Relaxed surfaces of RbNa11Rh6F36 (P3)

Miller indices refer to the conventional cell with roughly a = 9.5 Å, c = 9.1 Å. A slab's termination, or an adsorbate's site, needn't be the most stable one. Unless it was free, the lattice is the bulk crystal's, which may come from another functional.

A (0001) slab (72 F, 22 Na, 2 Rb and 12 Rh atoms), relaxed in r2SCAN with the first 54 atoms held:
108
Lattice="9.5027 0 0 -4.7513 8.2296 0 0 0 33.6485" pbc="T T F"
Na 0 0 12.704
Na 4.751 2.743 12.839
Na 0 5.486 12.77
F 2.976 1.548 13.584
F 6.674 1.804 13.584
F -0.081 2.088 13.614
F -1.774 4.337 13.565
F 1.883 4.525 13.565
F 4.604 4.878 13.584
F 2.984 7.115 13.614
F -2.902 7.256 13.614
F -0.109 7.598 13.565
Rh -1.589 2.778 14.655
Rh 3.14 5.465 14.655
Rh -1.551 8.217 14.655
F 4.547 0.948 15.693
F 6.408 3.463 15.693
F -0.342 3.758 15.714
F 3.299 3.818 15.693
F 1.668 6.054 15.714
F -1.325 6.647 15.714
F 1.799 0.616 15.77
F 8.07 1.25 15.77
F 4.385 6.364 15.77
Na 1.559 2.759 16.585
Na -3.141 5.5 16.585
Na 1.582 8.2 16.585
Na 4.751 2.743 17.063
Na 0 5.486 17.414
Rb 0 0 17.897
F 3.134 1.515 18.139
F 6.623 1.957 18.139
F -0.207 2.549 18.12
F 4.496 4.758 18.139
F 2.647 6.775 18.12
F -2.44 7.134 18.12
F 1.768 4.289 18.296
F -1.921 4.554 18.296
F 0.153 7.616 18.296
Rh -1.668 2.894 19.271
Rh 3.079 5.338 19.271
Rh -1.411 8.227 19.271
F 1.71 0.605 20.211
F 8.124 1.178 20.211
F 4.42 6.447 20.211
F 4.479 1.01 20.418
F 6.389 3.374 20.418
F -0.407 3.778 20.393
F 3.386 3.845 20.418
F 1.683 5.988 20.393
F -1.276 6.693 20.393
Na 1.532 2.692 21.195
Na -3.186 5.557 21.195
Na 1.654 8.21 21.195
Rb 0 0 7.751
F 2.928 1.517 8.992
F 6.725 1.777 8.992
F 4.601 4.936 8.992
F -0.099 2.25 9.12
F -1.794 4.282 9.058
F 1.94 4.535 9.058
F 2.852 7.019 9.12
F -2.754 7.19 9.12
F -0.146 7.642 9.058
Na 4.751 2.743 9.416
Na 0 5.486 9.605
Rh -1.582 2.76 10.141
Rh 3.152 5.479 10.141
Rh -1.57 8.22 10.141
F 1.729 0.612 11.23
F 4.462 1.046 11.16
F 8.108 1.191 11.23
F 6.365 3.341 11.16
F -0.291 3.81 11.229
F 3.426 3.842 11.16
F 1.597 6.073 11.229
F 4.417 6.426 11.23
F -1.307 6.576 11.229
Na 1.541 2.74 12.066
Na -3.149 5.525 12.066
Na 1.608 8.194 12.066
Na 0 0 21.791
Na 4.751 2.743 21.977
Na 0 5.486 21.968
F -0.055 2.129 22.738
F 2.935 7.118 22.738
F -2.88 7.212 22.738
F 2.886 1.635 22.76
F 6.644 1.682 22.76
F -1.861 4.371 22.755
F 1.897 4.433 22.755
F 4.724 4.913 22.76
F -0.036 7.656 22.755
Rh 3.164 0.003 23.804
Rh 7.918 2.739 23.804
Rh 3.172 5.488 23.804
Na 6.341 0.004 24.57
Na 1.584 2.736 24.57
Na 6.328 5.489 24.57
F 1.716 0.541 24.885
F 4.374 0.983 24.874
F 8.176 1.215 24.885
F 6.464 3.296 24.874
F -0.373 3.737 24.852
F 3.416 3.95 24.874
F 1.701 6.038 24.852
F 4.362 6.473 24.885
F -1.328 6.684 24.852

A (0001) slab (72 F, 22 Na, 2 Rb and 12 Rh atoms), relaxed in r2SCAN with the first 54 atoms held:
108
Lattice="9.5027 0 0 -4.7513 8.2296 0 0 0 33.5047" pbc="T T F"
Na 4.751 2.743 12.31
Na 0 5.486 12.661
Rb 0 0 13.144
F 3.134 1.515 13.386
F 6.623 1.957 13.386
F -0.207 2.549 13.366
F 4.496 4.758 13.386
F 2.647 6.775 13.366
F -2.44 7.134 13.366
F 1.768 4.289 13.543
F -1.921 4.554 13.543
F 0.153 7.616 13.543
Rh -1.668 2.894 14.518
Rh 3.079 5.338 14.518
Rh -1.411 8.227 14.518
F 1.71 0.605 15.457
F 8.124 1.178 15.457
F 4.42 6.447 15.457
F -0.407 3.778 15.639
F 1.683 5.988 15.639
F -1.276 6.693 15.639
F 4.479 1.01 15.664
F 6.389 3.374 15.664
F 3.386 3.845 15.664
Na 1.532 2.692 16.442
Na -3.186 5.557 16.442
Na 1.654 8.21 16.442
Na 0 0 17.063
Na 0 5.486 17.129
Na 4.751 2.743 17.199
F 2.976 1.548 17.944
F 6.674 1.804 17.944
F -1.774 4.337 17.925
F 1.883 4.525 17.925
F 4.604 4.878 17.944
F -0.109 7.598 17.925
F -0.081 2.088 17.973
F 2.984 7.115 17.973
F -2.902 7.256 17.973
Rh -1.589 2.778 19.015
Rh 3.14 5.465 19.015
Rh -1.551 8.217 19.015
F 1.799 0.616 20.13
F 4.547 0.948 20.052
F 8.07 1.25 20.13
F 6.408 3.463 20.052
F -0.342 3.758 20.074
F 3.299 3.818 20.052
F 1.668 6.054 20.074
F 4.385 6.364 20.13
F -1.325 6.647 20.074
Na 1.559 2.759 20.945
Na -3.141 5.5 20.945
Na 1.582 8.2 20.945
F 2.919 1.487 8.772
F 6.755 1.785 8.772
F -1.799 4.277 8.75
F 1.947 4.533 8.75
F 4.579 4.958 8.772
F -0.148 7.65 8.75
F -0.06 2.184 8.904
F 2.89 7.086 8.904
F -2.83 7.19 8.904
Na 4.751 2.743 9.107
Na 0 5.486 9.09
Na 0 0 9.167
Rh -1.603 2.783 9.868
Rh 3.143 5.45 9.868
Rh -1.54 8.226 9.868
F 4.582 1.054 10.845
F 6.299 3.441 10.845
F 3.373 3.734 10.845
F -0.389 3.85 10.947
F 1.612 5.968 10.947
F -1.223 6.641 10.947
F 1.752 0.594 10.986
F 8.112 1.221 10.986
F 4.389 6.415 10.986
Na 1.538 2.79 11.745
Na -3.104 5.502 11.745
Na 1.566 8.167 11.745
Na 4.751 2.743 21.434
Na 0 5.486 21.771
Rb 0 0 22.262
F 3.034 1.555 22.467
F 6.639 1.85 22.467
F 4.581 4.824 22.467
F -0.141 2.556 22.593
F 2.608 6.829 22.593
F -2.467 7.074 22.593
F 1.793 4.247 22.678
F -1.97 4.553 22.678
F 0.177 7.659 22.678
Rh 3.335 0.063 23.645
Rh 7.781 2.857 23.645
Rh 3.138 5.31 23.645
F 1.736 0.64 24.575
F 8.081 1.184 24.575
Na 1.439 2.84 24.55
Na -3.011 5.563 24.55
F 4.437 6.406 24.575
Na 1.572 8.056 24.55
F 4.435 1.114 24.737
F 6.321 3.284 24.737
F 3.498 3.832 24.737
F -0.598 3.797 24.834
F 1.763 5.813 24.834
F -1.164 6.849 24.834
